Relaxed structures from a DFT study of Sb on B's site in Al7BN8 (Cm)

They can include metastable forms and reference structures, such as a clean host or a free molecule. Learned potentials proposed many of the starting structures, and made any amorphous part.

A periodic cell (Al105B14N120Sb, charge -2), relaxed in r2SCAN:
240
Lattice="9.7746 -9.1373 5.2844 -9.7746 -9.1373 -5.2844 4.8652 -9.1373 -10.5552" pbc="T T T"
N -1.46 -20.677 -13.568
N -1.727 -16.409 -13.309
Al -4.983 -16.65 -13.188
Al 0.034 -13.691 -13.12
Sb -2.473 -18.31 -12.543
N -4.268 -15.215 -12.276
N 0.83 -15.202 -12.266
N 0.902 -21.384 -12.241
N 0.495 -18.313 -12.24
Al -2.424 -15.098 -12.239
N 3.018 -21.346 -10.656
N 2.995 -15.217 -10.672
N -1.928 -12.18 -10.669
Al -4.921 -15.228 -10.551
Al -0.034 -12.187 -10.555
Al 4.854 -9.146 -10.553
N 3.103 -24.37 -10.548
Al 0.127 -21.335 -10.528
N 3.107 -18.282 -10.535
N -1.779 -15.236 -10.512
Al 0.11 -15.229 -10.522
N 3.107 -12.191 -10.544
Al -0.017 -18.29 -10.376
Al 2.45 -10.705 -9.664
N 5.452 -10.657 -9.653
N 5.459 -25.902 -9.644
Al 2.47 -22.883 -9.646
N 5.487 -22.834 -9.626
N 0.677 -19.845 -9.615
Al 2.515 -19.793 -9.635
N 5.484 -19.82 -9.629
Al 2.51 -16.771 -9.639
N -4.298 -16.719 -9.628
N 0.671 -16.722 -9.626
N 5.473 -16.736 -9.63
N -4.293 -13.73 -9.633
Al -2.41 -13.723 -9.617
N 0.593 -13.674 -9.631
Al 2.475 -13.677 -9.643
N 5.491 -13.719 -9.625
N 0.577 -10.688 -9.643
N -1.596 -18.281 -9.453
Al -2.411 -16.669 -9.476
Al 4.923 -22.833 -7.853
Al -0.001 -19.811 -7.878
Al 9.823 -19.807 -7.859
Al 0 -16.747 -7.881
Al 9.813 -16.741 -7.859
Al 4.943 -13.711 -7.852
N -6.754 -10.777 -7.855
Al -4.839 -10.673 -7.858
Al 0.065 -10.651 -7.853
Al 4.828 -10.719 -7.905
N 3.009 -22.96 -7.805
N 7.893 -22.626 -7.771
N 7.906 -19.916 -7.793
Al 4.936 -19.787 -7.849
N 3.033 -19.674 -7.792
N 3.026 -16.891 -7.794
Al 4.93 -16.782 -7.848
N 7.898 -16.701 -7.795
N -1.867 -13.769 -7.785
Al -4.843 -13.679 -7.846
Al 0.041 -13.721 -7.85
Al 9.744 -13.675 -7.85
N 3.021 -13.595 -7.802
N 2.949 -10.837 -7.814
N -1.854 -10.528 -7.793
N 2.923 -7.433 -7.825
N -1.902 -16.438 -7.655
N 7.848 -14.058 -7.73
N 0.63 -21.323 -6.991
Al 2.465 -21.314 -6.99
N 5.681 -21.311 -7.008
B 7.33 -21.302 -7.009
N 10.41 -21.315 -6.987
N 0.79 -18.278 -7.031
B 2.427 -18.276 -7.008
N 5.52 -18.287 -6.981
Al 7.357 -18.3 -6.968
N 10.566 -18.276 -7.012
N 5.655 -15.265 -7.003
B 7.312 -15.305 -7.005
N -4.112 -15.198 -6.988
N 0.636 -15.236 -6.993
Al 2.473 -15.243 -6.985
N 10.392 -15.221 -7.003
Al 7.388 -12.389 -6.989
B -7.336 -12.203 -7.029
N -4.259 -12.171 -6.975
Al -2.418 -12.158 -6.96
N 0.796 -12.194 -7.01
B 2.412 -12.188 -7.014
N 5.54 -12.171 -7.003
N -4.061 -9.138 -7.033
B -2.423 -9.14 -7.01
N 0.675 -9.141 -7
Al 2.532 -9.137 -6.974
N 5.153 -9.094 -7.034
B -2.449 -15.196 -6.933
N -6.844 -12.195 -5.553
N 2.956 -18.277 -5.407
N 12.723 -18.279 -5.39
N 7.835 -15.269 -5.361
N 2.969 -12.178 -5.402
N -1.865 -9.13 -5.416
N 2.953 -6.102 -5.404
N 3.114 -21.326 -5.268
Al 4.991 -21.321 -5.251
Al 0.095 -18.275 -5.28
Al 4.855 -18.283 -5.269
Al 9.864 -18.281 -5.257
N -1.929 -15.186 -5.333
Al -0.031 -15.226 -5.277
N 3.116 -15.235 -5.259
Al 4.992 -15.243 -5.25
Al 9.73 -15.235 -5.284
Al 0.113 -12.199 -5.256
Al 4.874 -12.178 -5.28
N -6.61 -9.151 -5.296
Al -4.734 -9.141 -5.273
Al 0.019 -9.137 -5.284
Al 0.1 -6.089 -5.255
N 7.993 -18.292 -5.244
N -1.748 -12.191 -5.247
N 8.007 -12.187 -5.246
Al -4.956 -12.145 -5.237
N 3.038 -9.137 -5.195
Al 4.904 -9.123 -5.2
Al -7.287 -7.628 -4.454
N 0.584 -19.821 -4.373
Al 2.466 -19.832 -4.388
N 5.482 -19.778 -4.352
Al -2.404 -16.785 -4.391
N 5.477 -16.79 -4.35
N 0.589 -16.733 -4.366
Al 2.469 -16.725 -4.375
N 10.343 -16.735 -4.365
Al 12.209 -16.717 -4.39
N 0.617 -13.736 -4.362
Al 2.489 -13.738 -4.378
N 5.486 -13.684 -4.36
Al -7.269 -10.673 -4.366
N -4.167 -10.655 -4.412
Al -2.332 -10.675 -4.383
N 5.485 -10.68 -4.358
N -4.231 -7.596 -4.383
Al -2.368 -7.604 -4.374
N 0.597 -4.549 -4.365
Al 2.474 -4.545 -4.384
Al 7.361 -19.775 -4.346
Al 7.36 -16.804 -4.345
N 10.365 -13.755 -4.345
N -4.309 -13.663 -4.345
Al 7.373 -13.703 -4.345
Al -2.427 -13.649 -4.332
N 0.585 -10.649 -4.348
Al 2.459 -10.647 -4.34
N 0.577 -7.631 -4.339
Al 2.452 -7.631 -4.333
Al 7.371 -10.759 -4.198
Al 0.056 -16.768 -2.586
Al 4.937 -16.754 -2.577
Al 9.84 -16.773 -2.575
Al 0.08 -13.696 -2.588
Al 4.944 -13.732 -2.577
Al 9.812 -13.698 -2.57
Al -4.693 -10.808 -2.643
Al 0.057 -10.67 -2.566
Al 4.953 -10.662 -2.566
Al -4.739 -7.566 -2.603
Al 0.043 -7.613 -2.56
Al 4.947 -7.608 -2.554
Al 0.061 -4.591 -2.591
N 3.018 -4.466 -2.562
N -1.863 -16.888 -2.53
N 7.922 -16.901 -2.51
N 3.022 -16.632 -2.54
N 3.031 -13.827 -2.541
N -1.823 -13.585 -2.509
N 7.905 -13.647 -2.504
N -1.852 -10.771 -2.509
N 3.035 -10.541 -2.509
N 3.028 -7.736 -2.501
N -1.88 -7.513 -2.504
N -1.853 -4.709 -2.51
N 7.871 -10.982 -2.373
N 0.811 -15.232 -1.751
Al 7.43 -9.14 -1.83
N 0.782 -3.054 -1.772
N 0.65 -18.278 -1.718
Al 2.498 -18.292 -1.724
Al 7.373 -15.265 -1.691
Al -2.407 -15.228 -1.721
B 2.452 -15.221 -1.735
N 5.532 -15.245 -1.716
N 10.554 -15.226 -1.724
B 12.17 -15.231 -1.731
B -2.404 -12.242 -1.674
N 0.665 -12.184 -1.716
Al 2.504 -12.19 -1.702
N 5.662 -12.216 -1.709
B 7.326 -12.223 -1.655
Al -2.457 -9.157 -1.684
N 0.819 -9.14 -1.73
B 2.451 -9.133 -1.708
N 5.561 -9.138 -1.741
B -2.427 -6.068 -1.692
N 0.649 -6.097 -1.716
Al 2.493 -6.081 -1.692
Al -2.388 -3.046 -1.715
N 2.969 -15.214 -0.19
N 2.986 -9.135 -0.127
Al 0.115 -15.224 0
Al 4.869 -15.248 -0.001
N 8.006 -15.236 0.038
Al 0.028 -12.193 0.008
N 3.119 -12.187 0.034
Al 4.994 -12.198 0.039
N 7.838 -12.23 -0.049
Al 9.738 -12.191 0.006
Al 0.12 -9.141 0.02
Al 4.897 -9.136 -0.018
N 7.996 -9.139 -0.023
Al 0.023 -6.082 0.012
N 3.111 -6.076 0.041
Al 4.987 -6.072 0.044
Al 0.13 -3.057 -0.003
N 5.465 -13.753 0.942
Al 7.353 -13.766 0.946
Al 2.502 -13.688 0.92
Al 2.502 -10.684 0.917
N 5.487 -10.638 0.916
Al 7.372 -10.626 0.893
Al 2.495 -7.582 0.92
N 5.486 -7.639 0.916
Al 2.526 -4.542 0.948
Al 9.83 -10.648 2.692
N 7.912 -10.529 2.751
B 7.329 -9.137 3.551

A periodic cell (Al105B14N120Sb, charge -4), relaxed in r2SCAN:
240
Lattice="9.7746 -9.1373 5.2844 -9.7746 -9.1373 -5.2844 4.8652 -9.1373 -10.5552" pbc="T T T"
N -1.415 -20.786 -13.693
N -1.415 -15.763 -13.694
Al -4.945 -16.664 -13.175
Al -0.06 -13.77 -13.139
Sb -2.594 -18.276 -12.319
N 0.447 -18.274 -12.26
N -4.256 -15.213 -12.276
Al -2.393 -15.144 -12.278
N 0.897 -21.354 -12.25
N 0.896 -15.195 -12.25
N 3.026 -21.343 -10.659
N 3.026 -15.206 -10.659
N 3.114 -24.365 -10.559
Al -4.912 -15.226 -10.558
Al -0.044 -12.184 -10.572
N 3.114 -12.184 -10.559
N -1.939 -12.145 -10.635
Al 0.131 -21.333 -10.532
N 3.104 -18.274 -10.543
N -1.753 -15.209 -10.523
Al 0.131 -15.217 -10.532
Al 4.862 -9.138 -10.538
Al -0.01 -18.274 -10.381
N 0.575 -10.683 -9.654
Al 2.445 -10.707 -9.672
N 5.471 -25.9 -9.638
Al 2.484 -22.88 -9.645
N 5.506 -22.848 -9.618
N 0.686 -19.837 -9.634
Al 2.52 -19.79 -9.643
N 5.479 -19.818 -9.624
Al 2.52 -16.759 -9.643
N -4.311 -16.721 -9.628
N 0.686 -16.712 -9.634
N 5.479 -16.732 -9.624
N -4.297 -13.723 -9.634
Al -2.41 -13.711 -9.63
N 0.601 -13.66 -9.632
Al 2.484 -13.669 -9.645
N 5.506 -13.702 -9.618
N 5.471 -10.65 -9.638
Al -2.411 -16.678 -9.549
N -1.538 -18.274 -9.344
Al -0.031 -19.798 -7.906
Al 9.813 -19.819 -7.859
Al -0.031 -16.751 -7.906
Al 9.813 -16.731 -7.859
Al 0.033 -13.717 -7.858
Al 9.714 -13.641 -7.854
N -6.762 -10.759 -7.856
Al 4.829 -10.749 -7.89
Al 0.08 -10.644 -7.857
N 3.018 -22.945 -7.804
Al 4.947 -22.827 -7.847
N 7.901 -19.868 -7.788
Al 4.928 -19.773 -7.842
N 3.026 -19.662 -7.799
N 3.026 -16.887 -7.799
Al 4.928 -16.777 -7.843
N 7.901 -16.682 -7.788
N -1.876 -13.755 -7.788
Al -4.844 -13.665 -7.845
Al 4.948 -13.723 -7.847
N 3.018 -13.604 -7.804
N 2.938 -10.866 -7.831
Al -4.847 -10.664 -7.847
N -1.846 -10.518 -7.788
N 2.938 -7.408 -7.831
N 7.829 -22.52 -7.692
N -1.926 -16.412 -7.681
N 7.829 -14.03 -7.692
N 0.621 -21.31 -7.004
Al 2.461 -21.303 -6.994
N 5.65 -21.28 -6.992
B 7.311 -21.272 -6.988
N 10.389 -21.347 -7.009
N 0.784 -18.274 -7.042
B 2.417 -18.274 -7.02
N 5.519 -18.275 -6.972
Al 7.358 -18.275 -6.963
N 10.564 -18.275 -7.014
N 5.65 -15.27 -6.992
B 7.311 -15.278 -6.988
N -4.122 -15.185 -6.988
B -2.458 -15.182 -6.953
N 0.622 -15.239 -7.004
Al 2.461 -15.246 -6.993
N 10.388 -15.202 -7.009
Al 7.382 -12.268 -6.994
B -7.34 -12.188 -7.045
N -4.265 -12.161 -6.961
N 0.788 -12.195 -7.01
B 2.407 -12.189 -7.024
N 5.519 -12.2 -6.991
Al -2.423 -12.147 -6.96
N -4.056 -9.137 -7.032
B -2.409 -9.137 -7.007
N 0.711 -9.137 -7.008
Al 2.596 -9.137 -6.977
N 4.995 -9.138 -7.025
N -6.856 -12.179 -5.591
N 2.95 -18.274 -5.419
N 12.728 -18.275 -5.388
N 7.836 -15.267 -5.351
N 2.959 -12.178 -5.405
N -1.824 -9.137 -5.428
N 2.959 -6.096 -5.406
N 3.104 -21.312 -5.266
Al 0.084 -18.274 -5.297
Al 4.85 -18.274 -5.262
Al 9.86 -18.275 -5.26
N -1.935 -15.181 -5.337
Al -0.041 -15.225 -5.287
N 3.105 -15.237 -5.266
Al 9.731 -15.228 -5.287
Al 0.111 -12.195 -5.257
Al 4.863 -12.186 -5.274
N -6.605 -9.138 -5.262
Al -4.715 -9.138 -5.268
Al 0.055 -9.137 -5.29
Al 0.111 -6.079 -5.258
Al 4.982 -21.308 -5.244
N 7.988 -18.275 -5.235
Al 4.983 -15.241 -5.244
N -1.748 -12.186 -5.249
N 8.022 -12.203 -5.238
Al -4.975 -12.131 -5.204
N 3.011 -9.137 -5.165
Al 4.878 -9.137 -5.186
N 0.575 -19.813 -4.377
Al 2.457 -19.818 -4.387
Al -2.412 -16.785 -4.407
N 0.575 -16.736 -4.377
Al 2.457 -16.731 -4.387
N 10.349 -16.729 -4.369
Al 12.22 -16.705 -4.388
N 0.608 -13.736 -4.37
Al 2.48 -13.735 -4.39
Al -7.258 -10.677 -4.377
Al -2.318 -10.665 -4.385
N -4.144 -10.646 -4.412
Al -7.258 -7.598 -4.377
N -4.145 -7.629 -4.412
Al -2.318 -7.61 -4.385
N 0.607 -4.538 -4.371
Al 2.48 -4.539 -4.39
N 5.475 -19.767 -4.34
Al 7.358 -19.757 -4.333
N 5.475 -16.782 -4.34
Al 7.358 -16.793 -4.333
N 10.376 -13.752 -4.347
N -4.308 -13.664 -4.345
N 5.478 -13.689 -4.349
Al 7.365 -13.701 -4.346
Al -2.435 -13.643 -4.337
N 0.584 -10.653 -4.335
Al 2.457 -10.653 -4.322
N 5.463 -10.691 -4.343
Al 7.364 -10.733 -4.265
N 0.583 -7.621 -4.335
Al 2.457 -7.62 -4.323
Al -4.732 -10.78 -2.659
Al -4.732 -7.494 -2.659
Al 0.044 -16.771 -2.596
Al 9.855 -16.768 -2.573
N 3.013 -16.653 -2.571
Al 4.928 -16.747 -2.562
N 3.018 -13.815 -2.572
Al 0.067 -13.692 -2.596
Al 4.931 -13.746 -2.561
Al 9.807 -13.694 -2.574
Al 0.056 -10.668 -2.553
Al 4.956 -10.672 -2.553
Al 0.056 -7.607 -2.553
Al 4.955 -7.602 -2.553
Al 0.067 -4.582 -2.596
N 3.018 -4.459 -2.572
N -1.874 -16.885 -2.541
N 7.929 -16.894 -2.503
N 7.899 -13.656 -2.504
N -1.831 -13.572 -2.517
N -1.854 -10.759 -2.504
N 3.033 -10.547 -2.487
N 3.033 -7.727 -2.488
N -1.854 -7.516 -2.504
N -1.831 -4.702 -2.517
N 7.848 -11 -2.396
Al 7.434 -9.137 -1.883
N 0.779 -15.232 -1.781
B 2.434 -15.223 -1.761
N 0.779 -3.042 -1.781
N 0.642 -18.275 -1.712
Al 2.493 -18.275 -1.702
N 5.509 -15.25 -1.677
Al 7.351 -15.264 -1.676
Al -2.41 -15.215 -1.727
N 10.562 -15.217 -1.726
B 12.181 -15.223 -1.74
B -2.407 -12.219 -1.683
N 0.661 -12.188 -1.713
Al 2.504 -12.208 -1.681
N 5.653 -12.227 -1.703
B 7.317 -12.229 -1.669
Al -2.476 -9.137 -1.692
N 0.825 -9.137 -1.724
B 2.456 -9.137 -1.695
N 5.562 -9.137 -1.745
B -2.407 -6.055 -1.683
N 0.661 -6.086 -1.713
Al 2.504 -6.066 -1.681
Al -2.41 -3.059 -1.727
N 2.919 -15.233 -0.307
N 7.839 -12.23 -0.052
N 2.985 -9.137 -0.118
Al 0.14 -15.227 -0.005
N 8.026 -15.225 0.036
Al 0.045 -12.208 0.021
Al 4.983 -12.212 0.046
Al 9.734 -12.186 -0.002
Al 0.121 -9.137 0.023
Al 4.896 -9.137 -0.023
N 7.986 -9.137 -0.049
Al 0.045 -6.067 0.02
Al 4.983 -6.062 0.046
Al 0.14 -3.048 -0.005
Al 4.8 -15.281 0.081
N 3.108 -12.224 0.061
N 3.108 -6.052 0.061
Al 7.339 -13.768 0.947
N 5.466 -13.748 0.939
Al 2.502 -10.703 0.929
N 5.479 -10.639 0.912
Al 7.363 -10.626 0.877
Al 2.502 -7.573 0.929
N 5.479 -7.636 0.911
Al 2.548 -13.786 0.984
Al 2.548 -4.49 0.984
Al 9.818 -10.641 2.689
N 7.9 -10.526 2.743
B 7.324 -9.137 3.547

A periodic cell (Al105B14N120Sb, charge -3, atomic moments summing to 0.5 μB), relaxed in r2SCAN:
240
Lattice="9.7746 -9.1373 5.2844 -9.7746 -9.1373 -5.2844 4.8652 -9.1373 -10.5552" pbc="T T T"
N -1.447 -20.717 -13.628
N -1.549 -16.104 -13.494
Al -4.967 -16.66 -13.185
Al -0.041 -22.795 -13.14
Al -0.002 -13.721 -13.124
Sb -2.582 -18.24 -12.409
N 0.898 -21.366 -12.253
N 0.473 -18.292 -12.252
N -4.262 -15.216 -12.279
N 0.878 -15.19 -12.26
Al -2.406 -15.109 -12.259
N 3.021 -21.343 -10.662
N 3.017 -15.21 -10.667
N -1.932 -12.165 -10.662
N 3.106 -24.365 -10.558
Al -4.918 -15.228 -10.558
Al -0.038 -12.184 -10.566
N 3.113 -12.187 -10.556
Al 0.13 -21.331 -10.536
N 3.107 -18.277 -10.541
N -1.763 -15.218 -10.518
Al 0.123 -15.222 -10.533
Al 4.856 -9.142 -10.546
Al -0.006 -18.282 -10.382
N 0.573 -10.684 -9.653
Al 2.444 -10.708 -9.673
N 5.461 -25.9 -9.645
Al 2.475 -22.879 -9.65
N 5.494 -22.839 -9.628
N 0.685 -19.842 -9.628
Al 2.52 -19.792 -9.642
N 5.481 -19.818 -9.631
Al 2.518 -16.762 -9.644
N -4.311 -16.721 -9.629
N 0.682 -16.716 -9.634
N 5.479 -16.733 -9.629
N -4.295 -13.727 -9.637
Al -2.41 -13.718 -9.626
N 0.599 -13.665 -9.635
Al 2.482 -13.673 -9.648
N 5.502 -13.709 -9.625
N 5.462 -10.653 -9.646
Al -2.414 -16.68 -9.531
N -1.561 -18.284 -9.401
Al 4.932 -22.834 -7.855
Al -0.015 -19.802 -7.897
Al 9.819 -19.808 -7.863
Al -0.016 -16.748 -7.899
Al 9.814 -16.735 -7.863
Al 0.036 -13.719 -7.858
Al 4.944 -13.722 -7.854
N -6.756 -10.766 -7.858
Al -4.841 -10.668 -7.857
Al 4.818 -10.749 -7.903
Al 0.076 -10.647 -7.858
N 3.011 -22.95 -7.809
N 7.905 -19.891 -7.798
Al 4.933 -19.782 -7.849
N 3.031 -19.668 -7.799
N 3.028 -16.888 -7.799
Al 4.93 -16.781 -7.848
N 7.901 -16.692 -7.796
N -1.871 -13.762 -7.79
Al -4.842 -13.671 -7.849
N 3.02 -13.603 -7.805
N 2.935 -10.864 -7.83
N -1.848 -10.524 -7.797
N 2.929 -7.415 -7.833
N 7.866 -22.571 -7.745
N -1.916 -16.426 -7.678
N 7.842 -14.044 -7.716
N 0.624 -21.315 -7.001
Al 2.461 -21.307 -6.994
N 5.669 -21.3 -7.008
B 7.324 -21.29 -7.011
N 10.404 -21.325 -7.001
N 0.788 -18.275 -7.039
B 2.422 -18.274 -7.018
N 5.521 -18.283 -6.981
Al 7.359 -18.288 -6.97
N 10.566 -18.273 -7.017
N 5.655 -15.27 -7.002
B 7.313 -15.291 -7.001
N -4.116 -15.19 -6.991
B -2.452 -15.191 -6.952
N 0.627 -15.238 -7.001
Al 2.466 -15.246 -6.991
N 10.391 -15.211 -7.01
Al 7.383 -12.338 -6.996
B -7.335 -12.193 -7.038
N -4.259 -12.165 -6.972
Al -2.418 -12.153 -6.965
N 0.789 -12.197 -7.011
B 2.405 -12.191 -7.025
N 5.528 -12.192 -7
N -4.056 -9.138 -7.036
B -2.413 -9.14 -7.015
N 0.701 -9.139 -7.009
Al 2.579 -9.14 -6.979
N 5.018 -9.137 -7.03
N -6.846 -12.182 -5.573
N 2.953 -18.275 -5.416
N 12.723 -18.276 -5.392
N 7.837 -15.268 -5.362
N 2.962 -12.179 -5.406
N -1.837 -9.137 -5.431
N 2.953 -6.098 -5.408
N 3.111 -21.318 -5.271
Al 4.989 -21.316 -5.254
Al 0.092 -18.274 -5.291
Al 4.853 -18.28 -5.27
Al 9.862 -18.277 -5.264
N -1.933 -15.183 -5.339
Al -0.036 -15.226 -5.284
N 3.111 -15.237 -5.264
Al 4.988 -15.242 -5.252
Al 9.731 -15.232 -5.29
N -1.749 -12.188 -5.252
Al 0.111 -12.197 -5.258
Al 4.866 -12.182 -5.281
N -6.608 -9.144 -5.278
Al -4.722 -9.137 -5.271
Al 0.044 -9.138 -5.293
Al 0.108 -6.081 -5.26
N 7.991 -18.284 -5.245
N 8.013 -12.193 -5.246
Al -4.961 -12.133 -5.226
N 3.014 -9.137 -5.175
Al 4.878 -9.132 -5.19
N 0.58 -19.817 -4.379
Al 2.463 -19.824 -4.39
N 5.48 -19.774 -4.351
Al -2.407 -16.784 -4.402
N 5.477 -16.787 -4.351
N 0.583 -16.734 -4.373
Al 2.465 -16.727 -4.381
N 10.345 -16.731 -4.372
Al 12.213 -16.709 -4.392
N 10.368 -13.751 -4.352
N 0.612 -13.737 -4.367
Al 2.485 -13.738 -4.386
N 5.482 -13.686 -4.361
Al -7.266 -10.669 -4.369
Al -2.323 -10.668 -4.388
N 5.475 -10.686 -4.353
N -4.153 -10.648 -4.413
Al -7.273 -7.612 -4.421
N -4.168 -7.611 -4.413
Al -2.33 -7.609 -4.39
N 0.605 -4.541 -4.371
Al 2.479 -4.54 -4.389
Al 7.362 -19.768 -4.347
Al 7.361 -16.799 -4.344
N -4.31 -13.66 -4.35
Al 7.368 -13.703 -4.35
Al -2.431 -13.645 -4.339
N 0.582 -10.653 -4.342
Al 2.454 -10.652 -4.333
N 0.577 -7.623 -4.34
Al 2.451 -7.623 -4.329
Al 7.367 -10.752 -4.223
Al -4.719 -10.786 -2.654
Al 0.053 -16.769 -2.592
Al 4.935 -16.753 -2.576
Al 9.851 -16.771 -2.577
N 3.019 -16.641 -2.554
N 3.025 -13.82 -2.558
Al 0.073 -13.695 -2.594
Al 4.938 -13.738 -2.576
Al 9.81 -13.695 -2.576
Al 0.055 -10.668 -2.561
Al 4.954 -10.667 -2.56
Al 0.049 -7.609 -2.558
Al 4.952 -7.604 -2.555
Al -4.709 -7.526 -2.641
Al 0.068 -4.583 -2.597
N 3.019 -4.461 -2.569
N -1.867 -16.884 -2.538
N 7.928 -16.898 -2.513
N 7.903 -13.65 -2.509
N -1.827 -13.578 -2.518
N -1.853 -10.765 -2.51
N 3.035 -10.543 -2.502
N 3.03 -7.731 -2.496
N -1.867 -7.515 -2.507
N -1.837 -4.702 -2.519
N 7.86 -10.992 -2.383
Al 7.434 -9.136 -1.86
N 0.799 -15.231 -1.765
N 0.784 -3.046 -1.779
N 0.646 -18.276 -1.715
Al 2.496 -18.284 -1.711
Al 7.367 -15.265 -1.691
Al -2.408 -15.22 -1.729
B 2.447 -15.219 -1.743
N 5.525 -15.248 -1.709
N 10.557 -15.219 -1.729
B 12.174 -15.225 -1.74
B -2.407 -12.227 -1.685
N 0.663 -12.186 -1.718
Al 2.504 -12.195 -1.698
N 5.658 -12.224 -1.709
B 7.322 -12.227 -1.664
Al -2.466 -9.148 -1.69
N 0.823 -9.137 -1.73
B 2.455 -9.133 -1.704
N 5.563 -9.138 -1.746
B -2.411 -6.056 -1.687
N 0.657 -6.09 -1.717
Al 2.501 -6.072 -1.689
Al -2.394 -3.05 -1.725
N 2.952 -15.218 -0.246
N 7.836 -12.233 -0.051
N 2.988 -9.134 -0.125
Al 4.849 -15.27 0.021
Al 0.123 -15.225 -0.005
N 8.02 -15.228 0.03
Al 0.033 -12.198 0.01
N 3.113 -12.197 0.039
Al 4.989 -12.206 0.038
Al 9.735 -12.188 -0.001
Al 0.121 -9.137 0.018
Al 4.899 -9.135 -0.024
N 7.993 -9.137 -0.039
Al 0.037 -6.072 0.014
N 3.111 -6.061 0.05
Al 4.987 -6.065 0.041
Al 0.138 -3.052 -0.007
N 5.458 -13.758 0.94
Al 7.346 -13.771 0.945
Al 2.517 -13.719 0.936
Al 2.501 -10.688 0.917
N 5.484 -10.639 0.91
Al 7.369 -10.626 0.882
Al 2.5 -7.577 0.921
N 5.484 -7.636 0.91
Al 2.538 -4.513 0.961
Al 9.826 -10.643 2.687
N 7.908 -10.525 2.744
B 7.329 -9.136 3.546
